Relaxed structures: Ti4MoC4N

In Ti4MoC4N, one N atom in 4 was replaced by O or S. All runs used one cell of 40 atoms, in which the atoms and the lattice relaxed.

Ti4MoC4N (R-3m), relaxed in r2SCAN+D3(BJ)-ATM:
{"group": "R-3m", "cell": {"a": 3.038, "c": 37.343}, "sites": [["C", "6c", 0, 0, 0.1009], ["C", "6c", 0, 0, 0.2994], ["Mo", "3a", 0, 0, 0], ["N", "3b", 0, 0, 0.5], ["Ti", "6c", 0, 0, 0.1999], ["Ti", "6c", 0, 0, 0.4005]]}

Ti4MoC4N (R-3m), relaxed in HSE06:
{"group": "R-3m", "cell": {"a": 3.027, "c": 37.175}, "sites": [["C", "6c", 0, 0, 0.1009], ["C", "6c", 0, 0, 0.2994], ["Mo", "3a", 0, 0, 0], ["N", "3b", 0, 0, 0.5], ["Ti", "6c", 0, 0, 0.2], ["Ti", "6c", 0, 0, 0.4003]]}

Ti4MoC4N (R-3m), relaxed in HSE12:
{"group": "R-3m", "cell": {"a": 3.023, "c": 37.104}, "sites": [["C", "6c", 0, 0, 0.1009], ["C", "6c", 0, 0, 0.2993], ["Mo", "3a", 0, 0, 0], ["N", "3b", 0, 0, 0.5], ["Ti", "6c", 0, 0, 0.2], ["Ti", "6c", 0, 0, 0.4002]]}

O substituting for N in Ti4MoC4N (R-3m), 1 in 4, relaxed in r2SCAN:
{"group": "R-3m", "cell": {"a": 6.094, "c": 37.437}, "sites": [["C", "6c", 0, 0, 0.2006], ["C", "6c", 0, 0, 0.399], ["C", "18h", 0.0002, 0.5001, 0.7995], ["C", "18h", 0.001, 0.5005, 0.601], ["Mo", "3b", 0, 0, 0.5], ["Mo", "9d", 0, 0.5, 0.5], ["N", "9e", 0, 0.5, 0], ["O", "3a", 0, 0, 0], ["Ti", "6c", 0, 0, 0.0994], ["Ti", "6c", 0, 0, 0.3003], ["Ti", "18h", 0.001, 0.5005, 0.9002], ["Ti", "18h", 0.0063, 0.5031, 0.2992]]}

O substituting for N in Ti4MoC4N (R-3m), 1 in 4, relaxed in PBEsol:
{"group": "R-3m", "cell": {"a": 6.05, "c": 37.17}, "sites": [["C", "6c", 0, 0, 0.2006], ["C", "6c", 0, 0, 0.3991], ["C", "18h", 0.0002, 0.5001, 0.7995], ["C", "18h", 0.0009, 0.5004, 0.6009], ["Mo", "3b", 0, 0, 0.5], ["Mo", "9d", 0, 0.5, 0.5], ["N", "9e", 0, 0.5, 0], ["O", "3a", 0, 0, 0], ["Ti", "6c", 0, 0, 0.0993], ["Ti", "6c", 0, 0, 0.3005], ["Ti", "18h", 0.0008, 0.5004, 0.9004], ["Ti", "18h", 0.006, 0.503, 0.2994]]}

O substituting for N in Ti4MoC4N (R-3m), 1 in 4, relaxed in r2SCAN+D3(BJ)-ATM:
{"group": "R-3m", "cell": {"a": 6.08, "c": 37.353}, "sites": [["C", "6c", 0, 0, 0.2006], ["C", "6c", 0, 0, 0.399], ["C", "18h", 0.0002, 0.5001, 0.7995], ["C", "18h", 0.001, 0.5005, 0.601], ["Mo", "3b", 0, 0, 0.5], ["Mo", "9d", 0, 0.5, 0.5], ["N", "9e", 0, 0.5, 0], ["O", "3a", 0, 0, 0], ["Ti", "6c", 0, 0, 0.0994], ["Ti", "6c", 0, 0, 0.3004], ["Ti", "18h", 0.001, 0.5005, 0.9003], ["Ti", "18h", 0.0062, 0.5031, 0.2992]]}

O substituting for N in Ti4MoC4N (R-3m), 1 in 4, relaxed in HSE06:
{"group": "R-3m", "cell": {"a": 6.058, "c": 37.198}, "sites": [["C", "6c", 0, 0, 0.101], ["C", "6c", 0, 0, 0.2994], ["C", "18h", 0.0002, 0.5001, 0.2995], ["C", "18h", 0.0012, 0.5006, 0.101], ["Mo", "3a", 0, 0, 0], ["Mo", "9e", 0, 0.5, 0], ["N", "9d", 0, 0.5, 0.5], ["O", "3b", 0, 0, 0.5], ["Ti", "6c", 0, 0, 0.1996], ["Ti", "6c", 0, 0, 0.4003], ["Ti", "18h", 0.0012, 0.5006, 0.4], ["Ti", "18h", 0.0063, 0.5032, 0.7991]]}

O substituting for N in Ti4MoC4N (R-3m), 1 in 4, relaxed in HSE12:
{"group": "R-3m", "cell": {"a": 6.049, "c": 37.135}, "sites": [["C", "6c", 0, 0, 0.2007], ["C", "6c", 0, 0, 0.399], ["C", "18h", 0.0002, 0.5001, 0.7994], ["C", "18h", 0.0012, 0.5006, 0.601], ["Mo", "3b", 0, 0, 0.5], ["Mo", "9d", 0, 0.5, 0.5], ["N", "9e", 0, 0.5, 0], ["O", "3a", 0, 0, 0], ["Ti", "6c", 0, 0, 0.0997], ["Ti", "6c", 0, 0, 0.3004], ["Ti", "18h", 0.0013, 0.5006, 0.8999], ["Ti", "18h", 0.0063, 0.5032, 0.299]]}

S substituting for N in Ti4MoC4N (R-3m), 1 in 4, relaxed in r2SCAN:
{"group": "R-3m", "cell": {"a": 6.146, "c": 37.725}, "sites": [["C", "6c", 0, 0, 0.0987], ["C", "6c", 0, 0, 0.3], ["C", "18h", 0.0008, 0.5004, 0.3], ["C", "18h", 0.001, 0.5005, 0.9], ["Mo", "3a", 0, 0, 0], ["Mo", "9e", 0, 0.5, 0], ["N", "9d", 0, 0.5, 0.5], ["S", "3b", 0, 0, 0.5], ["Ti", "6c", 0, 0, 0.1999], ["Ti", "6c", 0, 0, 0.3998], ["Ti", "18h", 0.0035, 0.5018, 0.3993], ["Ti", "18h", 0.0184, 0.5092, 0.797]]}

S substituting for N in Ti4MoC4N (R-3m), 1 in 4, relaxed in PBEsol:
{"group": "R-3m", "cell": {"a": 6.099, "c": 37.443}, "sites": [["C", "6c", 0, 0, 0.2], ["C", "6c", 0, 0, 0.4015], ["C", "18h", 0.0008, 0.5004, 0.8], ["C", "18h", 0.0009, 0.5005, 0.4], ["Mo", "3b", 0, 0, 0.5], ["Mo", "9d", 0, 0.5, 0.5], ["N", "9e", 0, 0.5, 0], ["S", "3a", 0, 0, 0], ["Ti", "6c", 0, 0, 0.1001], ["Ti", "6c", 0, 0, 0.3002], ["Ti", "18h", 0.0033, 0.5017, 0.8994], ["Ti", "18h", 0.0185, 0.5093, 0.2972]]}

S substituting for N in Ti4MoC4N (R-3m), 1 in 4, relaxed in r2SCAN+D3(BJ)-ATM:
{"group": "R-3m", "cell": {"a": 6.131, "c": 37.637}, "sites": [["C", "6c", 0, 0, 0.2], ["C", "6c", 0, 0, 0.4013], ["C", "18h", 0.0008, 0.5004, 0.8], ["C", "18h", 0.001, 0.5005, 0.3999], ["Mo", "3b", 0, 0, 0.5], ["Mo", "9d", 0, 0.5, 0.5], ["N", "9e", 0, 0.5, 0], ["S", "3a", 0, 0, 0], ["Ti", "6c", 0, 0, 0.1002], ["Ti", "6c", 0, 0, 0.3001], ["Ti", "18h", 0.0035, 0.5017, 0.8993], ["Ti", "18h", 0.0185, 0.5092, 0.297]]}

S substituting for N in Ti4MoC4N (R-3m), 1 in 4, relaxed in HSE06:
{"group": "R-3m", "cell": {"a": 6.109, "c": 37.466}, "sites": [["C", "6c", 0, 0, 0.2], ["C", "6c", 0, 0, 0.4013], ["C", "18h", 0.0009, 0.5004, 0.8], ["C", "18h", 0.0009, 0.5004, 0.3999], ["Mo", "3b", 0, 0, 0.5], ["Mo", "9d", 0, 0.5, 0.5], ["N", "9e", 0, 0.5, 0], ["S", "3a", 0, 0, 0], ["Ti", "6c", 0, 0, 0.1005], ["Ti", "6c", 0, 0, 0.3001], ["Ti", "18h", 0.0037, 0.5018, 0.8991], ["Ti", "18h", 0.0184, 0.5092, 0.2969]]}

S substituting for N in Ti4MoC4N (R-3m), 1 in 4, relaxed in HSE12:
{"group": "R-3m", "cell": {"a": 6.1, "c": 37.397}, "sites": [["C", "6c", 0, 0, 0.0987], ["C", "6c", 0, 0, 0.3], ["C", "18h", 0.0009, 0.5004, 0.2999], ["C", "18h", 0.0009, 0.5004, 0.8999], ["Mo", "3a", 0, 0, 0], ["Mo", "9e", 0, 0.5, 0], ["N", "9d", 0, 0.5, 0.5], ["S", "3b", 0, 0, 0.5], ["Ti", "6c", 0, 0, 0.1999], ["Ti", "6c", 0, 0, 0.3995], ["Ti", "18h", 0.0037, 0.5019, 0.399], ["Ti", "18h", 0.0184, 0.5092, 0.7969]]}
